Relaxed structures: BeCu2GeTe4

One point defect at a time was put into BeCu2GeTe4: Ge interstitial; F interstitial. The perfect cell has 40 atoms. Its lattice was held, and the atoms relaxed.

A neutral Ge interstitial in BeCu2GeTe4 (I-4), 40-atom cell, relaxed in r2SCAN:
{"group": "C2", "cell": {"a": 18.742, "b": 11.664, "c": 13.253, "beta": 135.0}, "sites": [["Be", "2a", 0, 0.297, 0], ["Be", "4c", 0.1014, 0.7965, 0.4], ["Be", "4c", 0.203, 0.3039, 0.8078], ["Cu", "2a", 0, 0.7976, 0], ["Cu", "2b", 0, 0.551, 0.5], ["Cu", "4c", 0.0977, 0.0444, 0.9006], ["Cu", "4c", 0.1013, 0.2961, 0.4035], ["Cu", "4c", 0.202, 0.7914, 0.805], ["Cu", "4c", 0.2033, 0.5404, 0.2989], ["Ge", "4c", 0.0989, 0.5443, 0.8976], ["Ge", "4c", 0.12, 0.1305, 0.572], ["Ge", "4c", 0.1982, 0.0482, 0.2972], ["Te", "4c", 0.0441, 0.679, 0.6941], ["Te", "4c", 0.0495, 0.9131, 0.2047], ["Te", "4c", 0.0527, 0.4137, 0.1968], ["Te", "4c", 0.0625, 0.1802, 0.7186], ["Te", "4c", 0.1424, 0.178, 0.0896], ["Te", "4c", 0.1471, 0.9017, 0.5931], ["Te", "4c", 0.1493, 0.4198, 0.6071], ["Te", "4c", 0.1534, 0.6786, 0.1025], ["Te", "4c", 0.243, 0.6746, 0.4908], ["Te", "4c", 0.2449, 0.9176, 0.9976]]}

A neutral Ge interstitial in BeCu2GeTe4 (I-4), 40-atom cell, relaxed in PBEsol:
{"group": "C2", "cell": {"a": 18.58, "b": 11.581, "c": 13.138, "beta": 135.0}, "sites": [["Be", "2a", 0, 0.2964, 0], ["Be", "4c", 0.1011, 0.7968, 0.4005], ["Be", "4c", 0.2022, 0.3028, 0.8056], ["Cu", "2a", 0, 0.7966, 0], ["Cu", "2b", 0, 0.5511, 0.5], ["Cu", "4c", 0.0985, 0.0432, 0.9017], ["Cu", "4c", 0.1019, 0.2965, 0.4037], ["Cu", "4c", 0.2022, 0.7916, 0.805], ["Cu", "4c", 0.2055, 0.539, 0.3003], ["Ge", "4c", 0.0978, 0.5439, 0.8965], ["Ge", "4c", 0.1207, 0.136, 0.5734], ["Ge", "4c", 0.1976, 0.0484, 0.2973], ["Te", "4c", 0.0438, 0.6802, 0.6916], ["Te", "4c", 0.0473, 0.9113, 0.2032], ["Te", "4c", 0.0561, 0.4121, 0.1991], ["Te", "4c", 0.0619, 0.1803, 0.7209], ["Te", "4c", 0.142, 0.1788, 0.0874], ["Te", "4c", 0.1436, 0.9028, 0.5916], ["Te", "4c", 0.1473, 0.4193, 0.6052], ["Te", "4c", 0.1545, 0.6788, 0.1056], ["Te", "4c", 0.2417, 0.6754, 0.4871], ["Te", "4c", 0.2442, 0.9157, 0.9979]]}

A neutral F interstitial in BeCu2GeTe4 (I-4), 40-atom cell, relaxed in r2SCAN:
41
Lattice="-2.9634 -8.8902 -5.8321 2.9634 8.8902 -5.8321 8.8902 -2.9634 5.8321" pbc="T T T"
Cu -0.02 -0.084 -11.531
Ge -0.009 -2.987 -8.654
Cu 2.903 -0.009 -8.702
Te 4.343 1.431 -7.181
Te -1.468 -4.549 -7.14
Te 1.462 -1.418 -7.131
Be -0.011 -5.934 -5.76
Be 0.003 -0.005 -5.753
Cu 2.974 -2.915 -5.695
Cu 2.949 2.972 -5.729
Te -1.454 -7.396 -4.394
Te 1.383 -4.441 -4.406
Te 4.537 -1.411 -4.392
Te 1.433 1.429 -4.384
Te 4.525 4.438 -4.357
Te 7.284 -4.484 -4.328
Te 7.367 1.523 -4.237
Ge 2.924 -5.918 -2.858
Cu -0.006 -2.985 -2.827
Cu 5.842 -2.941 -2.843
Ge 2.957 -0.086 -2.84
Ge 8.883 -0.014 -2.798
Cu 5.88 2.967 -2.76
Te 4.488 -10.456 -1.357
F 4.371 -7.452 -1.393
Te 4.42 -4.366 -1.278
Te 1.466 -1.601 -1.263
Te 7.403 -1.595 -1.297
Te 4.386 1.513 -1.288
Te 10.356 1.555 -1.275
Te 7.386 4.386 -1.263
Be 3.533 -8.316 -0.56
Cu 5.96 -5.913 0.126
Be 2.963 -2.973 0.086
Cu 5.913 -0.027 0.057
Be 8.861 2.96 0.07
Te 7.459 1.483 1.4
Te 7.505 -4.436 1.463
Te 4.356 -1.494 1.461
Cu 8.905 -0.047 2.924
Ge 5.896 -3.007 2.978

A neutral F interstitial in BeCu2GeTe4 (I-4), 40-atom cell, relaxed in PBEsol:
41
Lattice="-2.9377 -8.8131 -5.7904 2.9377 8.8131 -5.7904 8.8131 -2.9377 5.7904" pbc="T T T"
Cu -0.011 -0.092 -11.453
Ge -0.016 -2.968 -8.59
Cu 2.862 -0.017 -8.646
Te -1.483 -4.527 -7.077
Te 1.458 -1.404 -7.067
Te 4.261 1.407 -7.119
Be 6.388 0.548 -6.311
Be -0.007 -5.874 -5.715
Be 0.004 -0.002 -5.718
Cu 2.912 2.957 -5.682
Cu 2.971 -2.875 -5.647
Te -1.433 -7.338 -4.378
Te 1.382 -4.388 -4.383
Te 4.554 -1.364 -4.41
Te 1.41 1.426 -4.358
Te 7.212 -4.434 -4.307
Te 4.497 4.389 -4.336
Te 7.3 1.531 -4.217
Ge 2.902 -5.883 -2.823
Cu 0.005 -2.962 -2.81
Cu 5.787 -2.906 -2.842
Ge 2.947 -0.086 -2.83
Ge 8.805 -0.013 -2.775
Cu 5.829 2.944 -2.739
F 4.278 -7.388 -1.382
Te 4.458 -10.363 -1.332
Te 4.407 -4.321 -1.265
Te 1.457 -1.602 -1.252
Te 7.323 -1.595 -1.285
Te 4.361 1.512 -1.268
Te 10.277 1.56 -1.26
Te 7.308 4.339 -1.242
Cu 5.918 -5.856 0.126
Be 2.947 -2.952 0.086
Cu 5.865 -0.028 0.056
Be 8.784 2.934 0.072
Te 7.462 -4.405 1.446
Te 4.308 -1.467 1.442
Te 7.411 1.449 1.389
Cu 8.824 -0.057 2.915
Ge 5.843 -2.986 2.954
